Relaxed structures: P42/mnm RuO2(101) on P42/mnm ZnSb2O6(101)

2 cells of RuO2(101) on 1 of ZnSb2O6(101), with [010] along [010]; the film is strained by +4.5% and −4.5% in the plane and −0.1% along its normal. The learned potential PET-MAD placed the film on the substrate, for up to three pairs of terminations. DFT then relaxed up to 6 Å on each side of the interface, with the rest of the substrate held and the rest of the film rigid, and the same atoms of each slab alone.

The interface (100 O, 20 Ru, 20 Sb and 10 Zn atoms), relaxed in r2SCAN+rVV10:
150
Lattice="4.6675 0 0 0 10.4047 0 0 0 48" pbc="T T F"
O 4.125 0.26 7.232
O 1.108 3.724 7.392
Zn 0.16 2.076 7.636
O 3.808 7.934 8.583
O 3.279 2.698 8.802
Sb 2.13 4.41 8.843
O 1.391 6.194 8.849
Sb 4.586 9.723 8.806
O 1.143 0.91 8.98
O 3.724 5.131 9.826
Sb 4.66 6.895 10.055
O 0.959 8.677 10.173
O 3.366 10.377 10.164
Sb 2.384 1.681 10.264
O 1.4 3.418 10.367
O 3.275 7.452 11.426
O 3.745 2.321 11.516
Zn 4.654 4.18 11.595
O 0.921 5.992 11.617
Zn 2.319 9.288 11.571
O 1.42 0.755 11.72
O 3.21 4.779 12.852
O 3.774 9.972 12.875
Sb 0 1.361 12.958
Sb 2.334 6.563 12.958
O 0.93 3.102 13.125
O 1.404 8.304 13.125
O 3.264 2.036 14.19
O 3.737 7.238 14.19
O 0.885 0.365 14.448
Sb 2.334 3.777 14.357
O 1.449 5.567 14.448
Sb 0 8.979 14.357
O 3.737 4.361 15.634
O 3.264 9.564 15.634
Zn 2.334 1.015 15.743
Zn 0 6.217 15.743
O 1.404 2.87 15.852
O 0.93 8.073 15.852
O 3.783 1.665 17.038
O 3.218 6.867 17.038
Sb 0 3.455 17.13
Sb 2.334 8.657 17.13
O 0.93 5.196 17.297
O 1.404 10.398 17.297
O 3.264 4.13 18.362
O 3.737 9.332 18.362
Sb 0 0.668 18.528
Sb 2.334 5.871 18.528
O 0.885 2.458 18.62
O 1.449 7.661 18.62
O 3.264 1.253 19.806
O 3.737 6.455 19.806
Zn 2.334 3.109 19.915
Zn 0 8.311 19.915
O 1.404 4.964 20.024
O 0.93 10.166 20.024
O 3.783 3.759 21.21
O 3.218 8.961 21.21
Sb 2.334 0.346 21.301
Sb 0 5.549 21.301
O 1.404 2.087 21.468
O 0.93 7.29 21.468
O 3.737 1.021 22.533
O 3.264 6.224 22.533
Sb 4.666 2.764 22.719
Sb 2.333 7.957 22.675
O 0.879 4.56 22.803
O 1.454 9.746 22.798
O 3.746 8.543 23.928
O 3.271 3.361 24.032
Zn 0.032 0.024 24.082
Zn 2.322 5.177 24.112
O 0.964 1.891 24.184
O 1.416 7.039 24.174
O 3.257 0.679 25.327
O 3.733 5.776 25.415
Sb 4.614 7.537 25.377
Sb 2.345 2.484 25.552
O 0.85 9.313 25.671
O 1.375 4.189 25.782
O 3.228 8.348 26.571
Sb 2.286 10.117 26.704
O 1.336 1.414 26.836
O 3.679 3.078 26.897
O 0.787 6.644 26.912
Sb 4.631 4.77 27.051
Zn 2.417 7.203 27.794
O 3.219 5.517 28.142
O 3.269 10.34 28.313
O 0.83 4.225 28.876
O 0.941 9.335 29.158
O 1.288 1.546 29.425
O 1.432 6.862 29.401
Ru 2.224 0.104 29.929
Ru 4.606 2.656 29.871
Ru 2.281 5.252 29.92
Ru 0.005 7.929 30.014
O 3.115 3.619 30.634
O 3.706 1.108 30.715
O 3.704 6.271 30.712
O 3.138 8.916 30.693
O 1.366 5.067 31.649
O 0.721 2.535 31.697
O 1.383 10.3 31.728
O 0.739 7.702 31.774
Ru 4.568 0.893 32.45
Ru 2.238 3.477 32.426
Ru 4.575 6.056 32.457
Ru 2.251 8.701 32.467
O 3.093 1.873 33.218
O 3.708 4.457 33.211
O 3.108 7.073 33.219
O 3.724 9.685 33.22
O 0.783 0.693 34.223
O 1.359 3.289 34.212
O 0.799 5.88 34.222
O 1.366 8.496 34.233
Ru 2.242 1.697 34.989
Ru 4.577 4.297 34.99
Ru 2.242 6.899 34.989
Ru 4.577 9.5 34.99
O 3.161 0.165 35.784
O 3.66 2.764 35.783
O 3.161 5.367 35.784
O 3.66 7.967 35.783
O 1.37 1.531 36.755
O 0.781 4.13 36.754
O 1.37 6.733 36.755
O 0.781 9.332 36.754
Ru 4.589 2.542 37.537
Ru 2.228 5.145 37.537
Ru 4.589 7.745 37.537
Ru 2.228 10.348 37.537
O 3.73 0.928 38.269
O 3.092 3.533 38.273
O 3.73 6.13 38.269
O 3.092 8.735 38.273
O 0.795 2.373 39.311
O 1.359 4.976 39.316
O 0.795 7.575 39.311
O 1.359 10.178 39.316
Ru 4.473 0.734 40.028
Ru 2.346 3.335 40.03
Ru 4.473 5.937 40.028
Ru 2.346 8.538 40.03
O 3.157 1.836 40.738
O 3.66 4.437 40.737
O 3.157 7.039 40.738
O 3.66 9.639 40.737

The strained slab of P42/mnm RuO2(101) alone (40 O and 20 Ru atoms), relaxed in r2SCAN+rVV10:
60
Lattice="4.6675 0 0 0 10.4047 0 0 0 25.6" pbc="T T F"
O 1.312 1.655 7.071
O 0.815 4.256 7.07
O 1.312 6.857 7.071
O 0.815 9.458 7.07
Ru 2.127 0.154 7.774
Ru 4.667 2.755 7.775
Ru 2.127 5.357 7.774
Ru 4.667 7.958 7.775
O 3.689 1.091 8.48
O 3.105 3.692 8.48
O 3.689 6.293 8.48
O 3.105 8.895 8.48
O 0.748 2.508 9.53
O 1.379 5.11 9.53
O 0.748 7.711 9.53
O 1.379 10.312 9.53
Ru 4.553 0.898 10.254
Ru 2.241 3.499 10.254
Ru 4.553 6.1 10.254
Ru 2.241 8.701 10.254
O 3.087 1.884 11.021
O 3.707 4.486 11.022
O 3.087 7.087 11.021
O 3.707 9.688 11.022
O 0.774 0.706 12.031
O 1.353 3.307 12.031
O 0.774 5.908 12.031
O 1.353 8.509 12.031
Ru 2.23 1.712 12.794
Ru 4.564 4.312 12.794
Ru 2.23 6.914 12.794
Ru 4.564 9.515 12.794
O 3.149 0.18 13.589
O 3.648 2.779 13.587
O 3.149 5.382 13.589
O 3.648 7.982 13.587
O 1.358 1.546 14.559
O 0.769 4.145 14.558
O 1.358 6.748 14.559
O 0.769 9.347 14.558
Ru 4.577 2.558 15.342
Ru 2.216 5.16 15.342
Ru 4.577 7.76 15.342
Ru 2.216 10.363 15.342
O 3.718 0.943 16.074
O 3.08 3.548 16.077
O 3.718 6.145 16.074
O 3.08 8.75 16.077
O 0.783 2.388 17.116
O 1.347 4.991 17.12
O 0.783 7.59 17.116
O 1.347 10.193 17.12
Ru 4.461 0.75 17.833
Ru 2.334 3.35 17.835
Ru 4.461 5.952 17.833
Ru 2.334 8.553 17.835
O 3.145 1.851 18.542
O 3.648 4.452 18.541
O 3.145 7.054 18.542
O 3.648 9.655 18.541
